Relaxed structures: Cs2NbBr2I4

In Cs2NbBr2I4, one Nb atom in 4 was replaced by Fe, Ta or Bi. All runs used one cell of 36 atoms, in which the atoms and the lattice relaxed.

Fe substituting for Nb in Cs2NbBr2I4 (I4/mmm), 1 in 4, spin-polarized, relaxed in r2SCAN:
{"group": "I4/mmm", "cell": {"a": 11.692, "c": 22.101}, "sites": [["Br", "4e", 0, 0, 0.1138], ["Br", "4e", 0, 0, 0.3856], ["Br", "8g", 0, 0.5, 0.1354], ["Cs", "16m", 0.2385, 0.2385, 0.1228], ["Fe", "2a", 0, 0, 0], ["I", "8i", 0, 0.2437, 0], ["I", "8j", 0, 0.241, 0.5], ["I", "16n", 0, 0.2584, 0.2529], ["Nb", "2b", 0, 0, 0.5], ["Nb", "4d", 0, 0.5, 0.25]]}

Fe substituting for Nb in Cs2NbBr2I4 (I4/mmm), 1 in 4, spin-polarized, relaxed in PBEsol:
{"group": "I4/mmm", "cell": {"a": 11.294, "c": 21.835}, "sites": [["Br", "4e", 0, 0, 0.1148], ["Br", "4e", 0, 0, 0.3844], ["Br", "8g", 0, 0.5, 0.1343], ["Cs", "16m", 0.2382, 0.2382, 0.1223], ["Fe", "2a", 0, 0, 0], ["I", "8i", 0, 0.2486, 0], ["I", "8j", 0, 0.246, 0.5], ["I", "16n", 0, 0.2535, 0.2532], ["Nb", "2b", 0, 0, 0.5], ["Nb", "4d", 0, 0.5, 0.25]]}

Ta substituting for Nb in Cs2NbBr2I4 (I4/mmm), 1 in 4, relaxed in r2SCAN:
{"group": "I4/mmm", "cell": {"a": 11.648, "c": 22.149}, "sites": [["Br", "4e", 0, 0, 0.114], ["Br", "4e", 0, 0, 0.3846], ["Br", "8g", 0, 0.5, 0.1346], ["Cs", "16m", 0.2466, 0.2466, 0.3739], ["I", "8i", 0, 0.2404, 0], ["I", "8j", 0, 0.2433, 0.5], ["I", "16n", 0, 0.2569, 0.249], ["Nb", "2b", 0, 0, 0.5], ["Nb", "4d", 0, 0.5, 0.25], ["Ta", "2a", 0, 0, 0]]}

Ta substituting for Nb in Cs2NbBr2I4 (I4/mmm), 1 in 4, relaxed in PBEsol:
{"group": "I4/mmm", "cell": {"a": 11.293, "c": 21.831}, "sites": [["Br", "4e", 0, 0, 0.1155], ["Br", "4e", 0, 0, 0.3831], ["Br", "8g", 0, 0.5, 0.1332], ["Cs", "16m", 0.2467, 0.2467, 0.3741], ["I", "8i", 0, 0.2455, 0], ["I", "8j", 0, 0.2474, 0.5], ["I", "16n", 0, 0.2527, 0.2489], ["Nb", "2b", 0, 0, 0.5], ["Nb", "4d", 0, 0.5, 0.25], ["Ta", "2a", 0, 0, 0]]}

Bi substituting for Nb in Cs2NbBr2I4 (I4/mmm), 1 in 4, relaxed in r2SCAN:
{"group": "I4/mmm", "cell": {"a": 11.73, "c": 22.426}, "sites": [["Bi", "2a", 0, 0, 0], ["Br", "4e", 0, 0, 0.1276], ["Br", "4e", 0, 0, 0.3867], ["Br", "8g", 0, 0.5, 0.1368], ["Cs", "16m", 0.2399, 0.2399, 0.1239], ["I", "8i", 0, 0.2631, 0], ["I", "8j", 0, 0.2391, 0.5], ["I", "16n", 0, 0.2599, 0.2532], ["Nb", "2b", 0, 0, 0.5], ["Nb", "4d", 0, 0.5, 0.25]]}

Bi substituting for Nb in Cs2NbBr2I4 (I4/mmm), 1 in 4, relaxed in PBEsol:
{"group": "I4/mmm", "cell": {"a": 11.406, "c": 22.037}, "sites": [["Bi", "2a", 0, 0, 0], ["Br", "4e", 0, 0, 0.1291], ["Br", "4e", 0, 0, 0.385], ["Br", "8g", 0, 0.5, 0.1352], ["Cs", "16m", 0.2409, 0.2409, 0.124], ["I", "8i", 0, 0.2678, 0], ["I", "8j", 0, 0.2432, 0.5], ["I", "16n", 0, 0.2559, 0.2533], ["Nb", "2b", 0, 0, 0.5], ["Nb", "4d", 0, 0.5, 0.25]]}
